Relaxed surfaces of RbCs5PtTe2 (Pnma)

Miller indices refer to the conventional cell with roughly a = 26.7 Å, b = 5.7 Å, c = 10.8 Å. A slab's termination, or an adsorbate's site, needn't be the most stable one. Unless it was free, the lattice is the bulk crystal's, which may come from another functional.

A (011) slab (60 Cs, 12 Pt, 12 Rb and 24 Te atoms), relaxed in r2SCAN+rVV10:
108
Lattice="12.2077 0 0 0 26.6655 0 0 0 30.8486" pbc="T T F"
Cs 7.176 1.015 8.412
Cs 1.072 12.318 8.412
Cs 0.95 4.374 8.587
Cs 7.054 8.959 8.587
Cs 7.607 18.546 8.676
Cs 1.503 21.452 8.676
Cs 3.7 16.591 9.14
Cs 9.804 23.407 9.14
Rb 9.718 14.378 9.291
Rb 3.615 25.62 9.291
Te 3.908 2.502 9.675
Te 10.099 2.766 9.721
Te 3.995 10.566 9.721
Te 10.012 10.831 9.675
Cs 10.065 6.608 9.818
Cs 3.961 6.725 9.818
Pt 3.856 19.732 10.121
Pt 9.96 20.267 10.121
Te 0.607 15.252 10.75
Te 6.711 24.747 10.75
Te 6.837 15.632 10.959
Te 0.734 24.366 10.959
Rb 0.81 1.368 11.152
Rb 6.914 11.965 11.152
Cs 6.973 3.792 11.295
Cs 0.87 9.541 11.295
Cs 0.705 18.942 11.301
Cs 6.809 21.056 11.301
Pt 0.9 6.289 11.437
Pt 7.004 7.043 11.437
Cs 9.494 0.025 12.54
Cs 3.39 13.308 12.54
Cs 9.311 17.885 12.715
Cs 3.207 22.113 12.715
Cs 3.35 4.535 12.987
Cs 9.454 8.798 12.987
Cs 4.705 18.049 13.101
Cs 10.809 21.949 13.101
Cs 4.559 0.279 13.166
Cs 10.663 13.054 13.166
Cs 10.619 4.43 13.309
Cs 4.515 8.903 13.309
Cs 0.97 16.469 14.289
Cs 7.074 23.53 14.289
Rb 7.073 14.745 14.436
Rb 0.969 25.253 14.436
Pt 1.093 19.861 14.605
Pt 7.197 20.138 14.605
Te 1.085 2.143 14.733
Cs 7.072 6.201 14.711
Cs 0.968 7.131 14.711
Te 7.188 11.19 14.733
Te 7.297 2.41 14.771
Te 1.193 10.923 14.771
Te 4.044 15.475 16.115
Te 10.039 15.742 16.078
Cs 10.265 19.534 16.138
Cs 4.161 20.464 16.138
Te 3.936 24.256 16.078
Te 10.148 24.523 16.115
Pt 4.036 6.528 16.244
Pt 10.14 6.805 16.244
Rb 10.264 1.412 16.412
Rb 4.16 11.921 16.412
Cs 4.159 3.136 16.56
Cs 10.262 10.197 16.56
Cs 6.717 17.763 17.54
Cs 0.614 22.236 17.54
Cs 0.424 4.717 17.747
Cs 6.528 8.616 17.747
Cs 0.57 13.612 17.683
Cs 6.674 26.387 17.683
Cs 1.779 17.867 17.862
Cs 7.883 22.131 17.862
Cs 8.026 4.552 18.134
Cs 1.922 8.78 18.134
Cs 7.843 13.358 18.308
Cs 1.739 26.641 18.308
Pt 4.229 19.622 19.411
Pt 10.333 20.376 19.411
Cs 4.424 5.61 19.548
Cs 10.528 7.723 19.548
Cs 10.363 17.124 19.553
Cs 4.259 22.874 19.553
Rb 4.319 14.701 19.696
Rb 10.422 25.298 19.696
Te 10.499 2.299 19.889
Te 4.395 11.034 19.889
Te 4.522 1.919 20.099
Te 10.626 11.414 20.099
Pt 1.273 6.399 20.727
Pt 7.377 6.934 20.727
Cs 7.272 19.94 21.031
Cs 1.168 20.058 21.031
Te 7.238 16.099 21.128
Te 1.134 23.899 21.128
Te 1.221 15.835 21.174
Te 7.325 24.163 21.174
Rb 7.618 1.045 21.558
Rb 1.514 12.288 21.558
Cs 1.429 3.258 21.708
Cs 7.533 10.074 21.708
Cs 9.73 5.213 22.172
Cs 3.626 8.12 22.172
Cs 4.179 17.707 22.261
Cs 10.282 22.291 22.261
Cs 10.161 14.348 22.437
Cs 4.057 25.651 22.437

A (100) slab (20 Cs, 4 Pt, 4 Rb and 8 Te atoms), relaxed in r2SCAN+rVV10 with the first 24 atoms held:
36
Lattice="5.6732 0 0 0 10.8093 0 0 0 42.6878" pbc="T T F"
Cs 1.418 7.37 12.832
Rb 1.418 0.814 13.936
Te 1.418 4.164 14.938
Te 4.255 9.703 14.859
Cs 4.255 6.218 16.03
Cs 4.255 2.055 16.971
Cs 1.418 8.902 17.329
Cs 1.418 4.573 18.711
Pt 1.418 1.073 19.167
Pt 4.255 6.477 19.327
Cs 4.255 9.978 19.783
Cs 4.255 3.497 21.165
Cs 1.418 7.46 21.523
Cs 1.418 0.813 22.464
Te 1.418 4.299 23.635
Te 4.255 9.569 23.556
Rb 4.255 6.219 24.559
Cs 4.255 1.966 25.662
Cs 1.418 8.844 26.164
Rb 1.418 4.591 27.268
Te 4.255 6.511 28.192
Te 1.418 1.241 28.271
Cs 4.255 9.996 29.363
Cs 4.255 3.35 30.304
Cs 1.418 8.814 8.445
Cs 1.418 4.447 8.856
Te 4.255 6.735 9.952
Te 1.418 1.166 10.383
Rb 4.255 10.11 11.258
Cs 4.255 3.474 12.196
Cs 1.418 7.157 30.803
Cs 1.418 0.569 32.094
Pt 4.255 9.787 32.596
Pt 1.418 4.23 32.815
Cs 4.255 6.63 33.608
Cs 4.255 2.473 34.108

A (001) slab (20 Cs, 4 Pt, 4 Rb and 8 Te atoms), relaxed in r2SCAN+rVV10 with the first 18 atoms held:
36
Lattice="5.6732 0 0 0 26.6655 0 0 0 25.8949" pbc="T T F"
Cs 1.418 3.449 11.058
Rb 1.418 11.978 11.059
Cs 1.418 20.535 11.076
Pt 1.418 6.746 11.318
Te 1.418 15.611 11.351
Te 1.418 24.308 11.486
Cs 4.255 0.251 12.211
Cs 4.255 18.081 12.153
Cs 4.255 8.942 12.3
Cs 4.255 22.275 13.595
Cs 4.255 4.748 13.742
Cs 4.255 13.584 13.684
Te 1.418 10.975 14.409
Te 1.418 2.279 14.544
Pt 1.418 20.079 14.577
Cs 1.418 7.203 14.819
Cs 1.418 16.782 14.837
Rb 1.418 25.311 14.836
Cs 1.418 18.109 8.299
Cs 1.418 0.135 8.361
Cs 1.418 8.818 8.463
Te 4.255 2.286 9.05
Te 4.255 10.973 9.182
Cs 4.255 23.087 9.266
Rb 4.255 14.518 9.356
Pt 4.255 19.768 9.355
Cs 4.255 5.993 9.498
Cs 4.255 19.325 16.397
Rb 4.255 1.185 16.538
Pt 4.255 6.435 16.539
Cs 4.255 9.754 16.629
Te 4.255 24.306 16.713
Te 4.255 15.619 16.844
Cs 1.418 22.15 17.432
Cs 1.418 13.468 17.534
Cs 1.418 4.777 17.596

A (310) slab (60 Cs, 12 Pt, 12 Rb and 24 Te atoms), relaxed in r2SCAN+rVV10 with the first 42 atoms held:
108
Lattice="10.8093 0 0 0 31.6341 0 0 0 30.6688" pbc="T T F"
Cs 1.966 19.976 12.808
Cs 1.908 30.476 12.78
Cs 2.055 9.598 12.914
Cs 7.46 14.961 12.972
Cs 7.37 4.583 13.078
Cs 7.312 25.717 13.107
Cs 0.813 15.754 13.479
Rb 0.814 5.513 13.672
Cs 0.831 26.881 13.85
Te 6.645 0.858 14.066
Te 4.299 16.741 14.108
Pt 4.332 27.266 14.096
Te 4.164 6.358 14.212
Pt 6.477 11.583 14.182
Te 6.511 22.109 14.169
Cs 9.978 11.969 14.427
Rb 9.995 1.703 14.605
Cs 9.996 23.096 14.799
Cs 3.439 2.633 15.199
Cs 3.497 13.133 15.171
Cs 3.35 23.889 15.306
Cs 8.754 29.252 15.363
Cs 8.902 8.374 15.498
Cs 8.844 18.874 15.469
Cs 4.591 30.045 15.87
Rb 4.591 19.804 16.063
Cs 4.573 9.538 16.241
Pt 1.073 9.923 16.487
Te 9.569 15.149 16.457
Te 1.106 31.032 16.5
Te 9.703 4.766 16.56
Te 1.241 20.649 16.603
Pt 9.737 25.874 16.573
Cs 6.236 26.259 16.819
Rb 6.219 15.994 16.997
Cs 6.218 5.752 17.19
Cs 1.966 16.924 17.59
Cs 1.908 27.424 17.562
Cs 2.055 6.546 17.697
Cs 7.46 11.909 17.754
Cs 7.37 1.53 17.861
Cs 7.312 22.664 17.889
Cs 5.492 28.412 7.532
Cs 7.175 7.46 8.427
Cs 7.188 17.571 8.426
Cs 1.08 20.832 8.965
Cs 0.886 30.915 9.169
Te 6.847 3.932 9.393
Rb 0.99 10.342 9.403
Te 4.491 19.816 9.549
Te 6.543 25.559 9.533
Rb 10.185 4.854 9.624
Te 4.293 9.354 9.607
Cs 10.009 14.952 9.593
Cs 10.035 26.586 9.686
Pt 3.771 29.894 9.723
Pt 6.68 14.651 9.873
Cs 3.611 16.319 10.346
Cs 3.601 5.648 10.482
Cs 8.218 22.122 10.618
Cs 4.539 1.378 10.718
Cs 8.019 11.596 10.805
Cs 8.564 0.774 10.895
Cs 3.286 26.789 10.891
Rb 4.433 23.03 11.041
Te 9.838 18.345 11.177
Cs 4.302 12.66 11.27
Te 9.821 7.972 11.447
Te 1.092 2.49 11.638
Te 0.904 23.712 11.551
Pt 0.82 12.912 11.668
Pt 9.873 29.108 11.791
Cs 6.312 29.171 11.879
Rb 6.442 18.966 12.304
Cs 6.309 8.71 12.534
Cs 0.905 12.797 18.135
Rb 1.037 2.54 18.365
Cs 0.908 23.97 18.79
Pt 4.469 24.033 18.878
Pt 6.224 8.595 19.001
Te 6.497 19.016 19.031
Te 6.309 29.429 19.117
Te 4.416 13.535 19.222
Cs 9.706 8.847 19.399
Te 4.433 3.162 19.492
Rb 9.838 30.111 19.628
Cs 3.159 20.733 19.773
Cs 8.691 26.352 19.778
Cs 2.615 9.911 19.864
Cs 9.944 20.129 19.951
Cs 2.814 31.019 20.051
Cs 9.005 15.859 20.187
Cs 9.015 5.188 20.323
Pt 1.276 6.856 20.796
Pt 9.176 23.247 20.946
Rb 4.78 16.653 21.045
Cs 4.63 26.555 20.983
Te 9.896 1.691 21.12
Cs 4.604 6.555 21.076
Te 9.697 12.153 21.061
Te 1.138 27.582 21.136
Rb 6.394 11.165 21.266
Te 1.442 17.575 21.276
Cs 6.29 22.226 21.5
Cs 6.484 0.675 21.704
Cs 1.783 3.935 22.243
Cs 1.77 14.046 22.242
Cs 0.087 24.729 23.137

A (010) slab (40 Cs, 8 Pt, 8 Rb and 16 Te atoms), relaxed in r2SCAN+rVV10 with the first 36 atoms held:
72
Lattice="10.8093 0 0 0 26.6655 0 0 0 24.8898" pbc="T T F"
Cs 8.844 0.251 11.027
Rb 4.591 1.355 11.027
Te 1.241 2.357 11.027
Cs 7.312 4.748 11.027
Cs 0.831 6.13 11.027
Pt 4.332 6.587 11.027
Cs 8.754 8.942 11.027
Cs 4.591 9.883 11.027
Te 1.106 11.054 11.027
Cs 7.37 13.584 11.027
Rb 0.814 14.688 11.027
Te 4.164 15.69 11.027
Cs 8.902 18.081 11.027
Cs 4.573 19.463 11.027
Pt 1.073 19.92 11.027
Cs 7.46 22.275 11.027
Cs 0.813 23.216 11.027
Te 4.299 24.387 11.027
Te 6.511 2.279 13.863
Cs 9.996 3.449 13.863
Cs 3.35 4.391 13.863
Pt 9.737 6.746 13.863
Cs 6.236 7.203 13.863
Cs 1.908 8.584 13.863
Te 6.645 10.975 13.863
Rb 9.995 11.978 13.863
Cs 3.439 13.082 13.863
Te 9.703 15.611 13.863
Cs 6.218 16.782 13.863
Cs 2.055 17.723 13.863
Pt 6.477 20.079 13.863
Cs 9.978 20.535 13.863
Cs 3.497 21.917 13.863
Te 9.569 24.308 13.863
Rb 6.219 25.311 13.863
Cs 1.966 26.414 13.863
Cs 6.891 7.259 7.66
Cs 9.323 20.592 7.66
Cs 9.894 3.466 7.769
Rb 9.611 12.195 7.807
Cs 6.32 16.798 7.769
Rb 6.603 25.528 7.807
Te 6.406 10.946 8.135
Te 9.808 24.279 8.135
Te 6.41 2.383 8.229
Te 9.804 15.716 8.229
Cs 1.923 8.545 8.299
Cs 3.482 21.878 8.299
Pt 9.994 6.676 8.462
Cs 3.391 13.04 8.468
Pt 6.22 20.009 8.462
Cs 2.014 26.373 8.468
Cs 3.419 4.477 8.661
Cs 1.985 17.81 8.661
Cs 8.824 8.855 16.229
Cs 7.39 22.188 16.229
Cs 8.795 0.293 16.422
Pt 4.589 6.656 16.428
Cs 7.419 13.626 16.422
Pt 0.815 19.989 16.428
Cs 7.327 4.787 16.591
Cs 8.887 18.12 16.591
Te 1.006 10.95 16.661
Te 4.399 24.282 16.661
Te 1.001 2.387 16.754
Te 4.404 15.719 16.754
Rb 4.206 1.137 17.083
Cs 4.489 9.867 17.121
Rb 1.198 14.47 17.083
Cs 0.915 23.2 17.121
Cs 1.487 6.074 17.23
Cs 3.918 19.406 17.23

A (210) slab (60 Cs, 12 Pt, 12 Rb and 24 Te atoms), relaxed in r2SCAN+rVV10 with the first 40 atoms held:
108
Lattice="10.8093 0 0 0 28.9791 0 0 0 31.2768" pbc="T T F"
Te 4.164 9.44 12.646
Te 1.241 23.929 12.646
Te 6.645 3.99 13.41
Te 9.569 18.48 13.41
Cs 8.902 11.64 13.582
Cs 7.312 26.129 13.582
Rb 9.995 4.913 13.803
Rb 6.219 19.403 13.803
Cs 4.573 12.911 14.123
Cs 0.831 27.401 14.123
Cs 3.439 5.929 14.235
Cs 1.966 20.418 14.235
Pt 1.073 13.331 14.302
Pt 4.332 27.821 14.302
Cs 8.754 1.009 15.224
Te 9.703 8.256 15.226
Cs 7.46 15.499 15.224
Te 6.511 22.746 15.226
Cs 4.591 1.875 15.593
Cs 0.813 16.365 15.593
Cs 6.218 9.334 15.684
Cs 9.996 23.823 15.684
Te 1.106 2.952 16.051
Cs 2.055 10.2 16.052
Te 4.299 17.442 16.051
Cs 3.35 24.689 16.052
Cs 7.37 5.28 17.042
Pt 6.477 12.367 16.975
Cs 8.844 19.77 17.042
Pt 9.737 26.857 16.975
Cs 9.978 12.787 17.153
Cs 6.236 27.277 17.153
Rb 0.814 6.296 17.474
Rb 4.591 20.785 17.474
Cs 3.497 14.059 17.694
Cs 1.908 28.548 17.694
Te 4.164 7.218 17.867
Te 1.241 21.708 17.867
Te 6.645 1.769 18.631
Te 9.569 16.259 18.631
Cs 10.561 13.531 7.714
Cs 5.653 28.02 7.714
Rb 9.799 7.526 8.3
Rb 6.415 22.016 8.3
Te 6.635 6.262 8.415
Te 9.579 20.751 8.415
Cs 0.857 1.557 8.919
Cs 4.548 16.046 8.919
Cs 3.479 7.833 9.218
Cs 1.926 22.323 9.218
Pt 3.829 0.721 9.609
Pt 1.576 15.21 9.609
Te 9.819 10.72 9.998
Te 6.395 25.209 9.998
Cs 4.443 3.933 10.127
Cs 6.244 11.641 10.149
Cs 0.962 18.422 10.127
Cs 9.97 26.131 10.149
Cs 8.466 3.461 10.179
Cs 7.748 17.95 10.179
Te 0.943 5.229 10.634
Te 4.462 19.719 10.634
Cs 2.112 12.372 11.252
Cs 3.293 26.861 11.252
Pt 9.911 0.088 11.673
Pt 6.303 14.578 11.673
Cs 6.367 0.398 11.845
Cs 9.847 14.888 11.845
Cs 7.411 7.536 11.868
Cs 8.803 22.026 11.868
Rb 0.759 8.521 12.194
Rb 4.646 23.011 12.194
Cs 1.986 1.785 12.537
Cs 3.418 16.275 12.537
Cs 8.823 9.423 18.74
Cs 7.391 23.913 18.74
Rb 10.05 2.688 19.083
Rb 6.164 17.177 19.083
Cs 3.399 3.672 19.408
Cs 4.442 10.811 19.432
Cs 2.006 18.162 19.408
Cs 0.963 25.3 19.432
Pt 0.898 11.121 19.604
Pt 4.506 25.61 19.604
Cs 7.517 13.327 20.025
Cs 8.697 27.816 20.025
Te 9.866 5.979 20.642
Te 6.348 20.469 20.642
Cs 6.367 7.276 21.15
Cs 2.344 7.748 21.098
Cs 0.839 14.057 21.128
Cs 9.847 21.766 21.15
Cs 3.061 22.238 21.098
Cs 4.565 28.547 21.128
Te 0.99 0.489 21.279
Te 4.415 14.979 21.279
Pt 6.981 10.488 21.667
Pt 9.233 24.978 21.667
Cs 7.331 3.376 22.059
Cs 8.883 17.865 22.059
Cs 9.953 9.652 22.358
Cs 6.261 24.142 22.358
Te 4.174 4.947 22.862
Te 1.23 19.437 22.862
Rb 1.01 3.683 22.977
Rb 4.395 18.172 22.977
Cs 5.157 12.168 23.563
Cs 0.248 26.657 23.563

A (610) slab (60 Cs, 12 Pt, 12 Rb and 24 Te atoms), relaxed in r2SCAN+rVV10 with the first 36 atoms held:
108
Lattice="10.8093 0 0 0 43.2403 0 0 0 25.3395" pbc="T T F"
Te 9.569 7.175 11.689
Te 6.645 28.795 11.689
Cs 7.46 3.688 11.837
Te 6.511 14.5 11.84
Cs 8.754 25.308 11.837
Te 9.703 36.12 11.84
Pt 6.477 0.101 11.858
Pt 9.737 21.721 11.858
Cs 8.844 11.016 11.993
Cs 7.312 18.256 12.035
Cs 7.37 32.637 11.993
Cs 8.902 39.876 12.035
Cs 9.978 0.382 12.217
Cs 6.236 22.002 12.217
Rb 6.219 7.793 12.478
Rb 9.995 29.413 12.478
Cs 0.813 4.268 12.578
Cs 4.591 25.888 12.578
Cs 9.996 15.222 12.761
Cs 6.218 36.842 12.761
Rb 4.591 11.697 12.862
Rb 0.814 33.317 12.862
Cs 0.831 19.108 13.122
Cs 4.573 40.728 13.122
Cs 3.497 1.234 13.305
Cs 1.966 8.474 13.347
Cs 1.908 22.854 13.305
Cs 3.439 30.094 13.347
Te 4.299 4.99 13.5
Cs 3.35 15.802 13.502
Pt 4.332 19.39 13.482
Te 1.106 26.611 13.5
Cs 2.055 37.422 13.502
Pt 1.073 41.01 13.482
Te 1.241 12.315 13.651
Te 4.164 33.936 13.651
Te 9.41 11.599 8.31
Te 6.804 33.219 8.31
Cs 9.125 1.017 8.396
Cs 7.089 22.637 8.396
Cs 7.338 7.955 8.482
Cs 8.892 15.468 8.5
Te 6.677 18.964 8.503
Cs 8.876 29.575 8.482
Cs 7.322 37.089 8.5
Te 9.537 40.585 8.503
Pt 6.763 4.32 8.739
Pt 9.451 25.94 8.739
Cs 10.006 4.747 8.795
Cs 0.793 8.819 8.832
Cs 6.208 26.367 8.795
Cs 4.611 30.439 8.832
Rb 6.109 12.239 8.91
Rb 10.105 33.859 8.91
Cs 10.133 19.813 9.066
Cs 6.081 41.434 9.066
Rb 4.567 16.338 9.321
Rb 0.837 37.958 9.321
Cs 4.594 1.936 9.503
Cs 0.81 23.557 9.503
Cs 3.857 5.663 9.745
Cs 1.548 27.283 9.745
Cs 1.712 12.9 9.92
Cs 3.692 34.52 9.92
Te 4.207 9.484 10.022
Te 1.197 31.104 10.022
Pt 1.11 2.176 10.057
Te 1.208 16.832 10.107
Pt 4.295 23.796 10.057
Te 4.197 38.453 10.107
Cs 3.525 20.158 10.152
Cs 1.88 41.778 10.152
Te 9.602 2.658 15.232
Cs 8.93 20.952 15.187
Te 6.612 24.278 15.232
Cs 7.284 42.572 15.187
Te 6.602 10.006 15.318
Pt 9.699 17.314 15.283
Te 9.612 31.626 15.318
Pt 6.515 38.934 15.283
Cs 9.097 6.59 15.419
Cs 7.117 28.21 15.419
Cs 6.953 13.828 15.594
Cs 9.261 35.448 15.594
Cs 6.215 17.554 15.836
Cs 9.999 39.174 15.836
Rb 6.242 3.152 16.019
Rb 9.972 24.772 16.019
Cs 4.729 21.297 16.273
Cs 0.676 42.917 16.273
Rb 4.701 7.252 16.429
Rb 0.704 28.872 16.429
Cs 10.016 10.671 16.508
Cs 0.803 14.743 16.544
Cs 6.198 32.291 16.508
Cs 4.601 36.363 16.544
Pt 4.047 15.171 16.6
Pt 1.358 36.791 16.6
Te 4.133 0.526 16.837
Cs 1.918 4.022 16.84
Te 1.272 22.146 16.837
Cs 3.487 25.642 16.84
Cs 3.472 11.535 16.858
Cs 1.684 18.473 16.944
Cs 1.933 33.155 16.858
Cs 3.72 40.093 16.944
Te 1.399 7.891 17.03
Te 4.005 29.511 17.03

A (102) slab (40 Cs, 8 Pt, 8 Rb and 16 Te atoms), relaxed in r2SCAN+rVV10 with the first 34 atoms held:
72
Lattice="5.6732 0 0 0 54.4154 0 0 0 30.0248" pbc="T T F"
Te 1.418 0.083 12.687
Cs 1.418 38.463 12.725
Cs 4.255 2.784 12.88
Te 1.418 13.731 12.904
Te 4.255 41.043 13.02
Cs 1.418 50.72 13.035
Cs 4.255 22.461 13.248
Cs 4.255 7.496 13.487
Cs 1.418 25.08 13.816
Cs 1.418 10.115 14.055
Cs 4.255 36.271 14.268
Te 1.418 45.949 14.283
Te 4.255 18.845 14.399
Cs 1.418 29.792 14.423
Te 4.255 32.493 14.616
Cs 4.255 48.528 14.578
Rb 1.418 42.329 14.718
Te 1.418 5.234 14.763
Cs 4.255 13.069 15.134
Cs 4.255 52.925 15.158
Cs 1.418 16.432 15.628
Rb 1.418 1.731 15.771
Pt 4.255 9.89 16.043
Pt 1.418 37.253 16.011
Cs 1.418 21.256 16.062
Cs 4.255 26.886 16.188
Cs 1.418 33.971 16.412
Cs 4.255 39.601 16.538
Pt 4.255 23.604 16.589
Pt 1.418 50.968 16.557
Rb 4.255 4.71 16.829
Cs 4.255 44.425 16.972
Cs 1.418 7.932 17.442
Cs 1.418 47.788 17.466
Cs 4.255 33.379 8.19
Cs 1.418 35.986 9.024
Te 1.418 31.639 9.538
Cs 4.255 39.498 9.793
Cs 4.255 24.139 9.962
Rb 1.418 28.085 10.226
Pt 4.255 36.239 10.578
Cs 4.255 52.868 10.688
Cs 1.418 47.772 10.824
Pt 1.418 22.795 11.429
Rb 4.255 30.799 11.519
Pt 4.255 49.66 11.501
Cs 4.255 15.764 11.852
Cs 1.418 19.576 11.974
Te 4.255 27.209 12.263
Cs 1.418 34.107 12.4
Rb 4.255 44.551 12.623
Cs 1.418 12.442 17.925
Rb 4.255 18.515 17.944
Te 1.418 28.418 17.875
Te 4.255 1.276 17.957
Te 1.418 42.144 18.123
Cs 1.418 24.697 18.236
Cs 4.255 30.711 18.236
Te 4.255 14.928 18.524
Cs 4.255 50.495 18.561
Cs 1.418 53.391 18.811
Cs 4.255 9.961 19.323
Te 1.418 19.92 19.525
Te 4.255 47.1 19.631
Cs 1.418 3.621 19.824
Cs 4.255 22.167 19.835
Te 4.255 6.322 19.981
Rb 1.418 16.437 20.217
Cs 1.418 44.839 20.726
Pt 1.418 11.055 20.845
Cs 4.255 12.797 21.74
Cs 1.418 7.909 21.931

A (111) slab (60 Cs, 12 Pt, 12 Rb and 24 Te atoms), relaxed in r2SCAN+rVV10 with the first 60 atoms held:
108
Lattice="12.2077 0 0 2.6365 27.1345 0 0 0 33.7922" pbc="T T F"
Cs 12.978 8.155 12.968
Cs 7.172 25.458 13.127
Pt 9.862 18.321 13.219
Pt 3.758 18.477 13.248
Cs 3.179 2.875 13.26
Rb 6.873 10.213 13.355
Cs 9.632 21.582 13.711
Te 12.599 13.898 13.848
Cs 10.56 2.399 13.852
Te 6.614 13.809 13.894
Cs 9.283 6.644 13.97
Rb 3.529 23.641 14.099
Cs 4.456 6.872 14.695
Cs 12.962 17.57 14.733
Te 1.151 0.052 14.905
Cs 3.23 11.552 14.922
Cs 6.858 18.625 14.932
Te 7.374 0.118 14.981
Te 6.495 22.367 15.443
Cs 7.012 3.86 15.492
Cs 10.639 10.932 15.502
Te 12.718 22.433 15.519
Cs 0.908 4.914 15.691
Cs 9.413 15.613 15.729
Rb 12.977 25.979 16.325
Te 7.255 8.675 16.529
Cs 4.586 15.84 16.454
Te 1.27 8.586 16.576
Cs 3.31 20.086 16.572
Cs 4.237 0.902 16.713
Rb 6.996 12.271 17.069
Pt 10.111 4.008 17.176
Pt 4.007 4.164 17.205
Cs 10.69 19.61 17.164
Cs 9.334 24.161 17.297
Cs 13.099 14.33 17.456
Cs 10.341 7.225 17.904
Cs 4.535 24.528 18.063
Cs 0.543 1.945 18.196
Pt 7.225 17.391 18.155
Pt 13.329 17.547 18.185
Rb 4.237 9.283 18.292
Cs 6.996 20.652 18.647
Cs 7.923 1.469 18.789
Te 3.978 12.879 18.831
Te 9.963 12.968 18.784
Cs 6.647 5.714 18.907
Rb 13.1 22.711 19.035
Cs 1.819 5.942 19.631
Cs 10.325 16.64 19.67
Te 13.359 26.256 19.841
Cs 12.802 10.622 19.858
Cs 4.221 17.695 19.868
Te 7.374 26.322 19.917
Cs 4.375 2.93 20.429
Cs 8.002 10.002 20.438
Te 3.859 21.437 20.38
Te 10.082 21.503 20.456
Cs 10.479 3.984 20.627
Cs 6.777 14.683 20.666
Cs 9.745 26.516 8.664
Rb 5.908 24.659 8.976
Cs 0.858 3.054 9.185
Te 3.789 1.06 9.985
Te 9.96 1.394 10.131
Cs 6.963 8.041 10.13
Te 8.86 23.372 10.532
Cs 9.875 5.085 10.562
Cs 3.677 5.706 10.704
Te 3.11 23.34 10.68
Cs 13.204 11.501 10.81
Rb 3.313 26.82 11.267
Te 3.897 9.403 11.632
Te 9.933 9.684 11.616
Cs 7.643 17.014 11.574
Cs 5.853 21.104 11.692
Cs 6.819 2.122 11.758
Cs 13.332 20.472 11.922
Rb 9.598 13.211 12.03
Cs 11.961 24.971 12.056
Cs 3.525 15.458 12.2
Pt 0.68 4.891 12.318
Pt 6.751 5.414 12.39
Cs 1.932 14.913 21.169
Cs 12.854 19.176 21.162
Rb 10.412 25.022 21.239
Te 4.519 7.611 21.635
Cs 7.954 18.733 21.744
Cs 6.861 23.213 21.699
Pt 1.235 2.977 21.832
Te 10.797 7.806 21.761
Cs 4.224 26.939 21.845
Pt 7.523 3.214 21.866
Rb 4.403 11.191 22.118
Cs 10.421 13.511 22.357
Cs 9.912 1.304 22.957
Pt 10.442 16.777 22.966
Cs 7.667 6.132 23.141
Pt 4.245 16.712 23.225
Rb 1.605 8.612 23.411
Cs 3.254 4.522 23.64
Cs 3.846 19.781 23.694
Te 7.288 12.377 23.836
Te 1.299 12.187 23.892
Cs 10.185 10.231 24.597
Cs 7.689 15.959 24.601
Cs 12.995 15.965 24.737
Cs 4.276 13.868 25.228

A (110) slab (40 Cs, 8 Pt, 8 Rb and 16 Te atoms), relaxed in r2SCAN+rVV10 with the first 28 atoms held:
72
Lattice="10.8093 0 0 0 27.2623 0 0 0 28.4592" pbc="T T F"
Cs 6.218 14.349 12.173
Cs 7.312 1.988 12.443
Cs 2.055 15.269 12.369
Cs 0.831 3.34 12.731
Pt 4.332 3.786 12.826
Pt 6.477 17.573 12.859
Cs 9.978 18.02 12.954
Cs 3.497 19.371 13.241
Cs 8.754 6.09 13.316
Cs 4.591 7.011 13.512
Te 9.569 21.71 13.739
Te 1.106 8.156 13.755
Rb 6.219 22.691 13.948
Cs 1.966 23.77 14.177
Cs 7.37 10.63 14.282
Rb 0.814 11.71 14.512
Te 4.164 12.69 14.72
Te 6.511 26.244 14.704
Cs 9.996 0.127 14.947
Cs 3.35 1.048 15.143
Cs 8.902 15.029 15.218
Cs 4.573 16.38 15.505
Pt 9.737 3.352 15.633
Pt 1.073 16.827 15.6
Cs 6.236 3.798 15.728
Cs 1.908 5.15 16.016
Cs 7.46 19.131 16.09
Cs 0.813 20.052 16.286
Rb 6.381 24.265 7.986
Te 9.486 22.867 8.365
Cs 1.832 24.64 8.772
Cs 9.86 1.511 8.931
Te 6.387 0.365 9.229
Cs 10.031 15.931 9.264
Cs 4.437 18.557 9.624
Cs 6.844 5.114 9.713
Cs 3.38 2.231 10.028
Pt 9.98 4.518 10.366
Pt 1.483 17.813 10.505
Cs 0.907 21.074 10.534
Cs 1.974 6.247 10.585
Cs 7.701 20.537 10.692
Te 4.417 22.365 10.785
Te 6.378 8.678 10.914
Rb 9.643 9.758 10.868
Cs 8.721 24.959 11.415
Cs 3.358 10.61 11.69
Rb 4.561 25.883 11.702
Te 1.141 26.943 11.738
Te 9.787 13.224 11.846
Te 4.382 21.176 16.613
Te 6.546 7.457 16.721
Rb 9.966 8.517 16.758
Cs 8.763 23.791 16.769
Cs 3.317 9.441 17.044
Te 0.974 25.722 17.545
Rb 4.238 24.642 17.592
Te 9.822 12.035 17.675
Cs 2.297 13.863 17.767
Cs 7.379 0.891 17.874
Cs 6.311 13.327 17.925
Pt 6.888 16.588 17.955
Pt 4.576 2.62 18.093
Cs 8.784 4.907 18.431
Cs 1.439 2.024 18.747
Cs 9.842 15.843 18.835
Te 0.982 6.773 19.23
Cs 4.627 18.469 19.195
Cs 4.456 5.627 19.528
Cs 7.237 9.76 19.687
Te 4.081 11.533 20.095
Rb 0.977 10.136 20.473
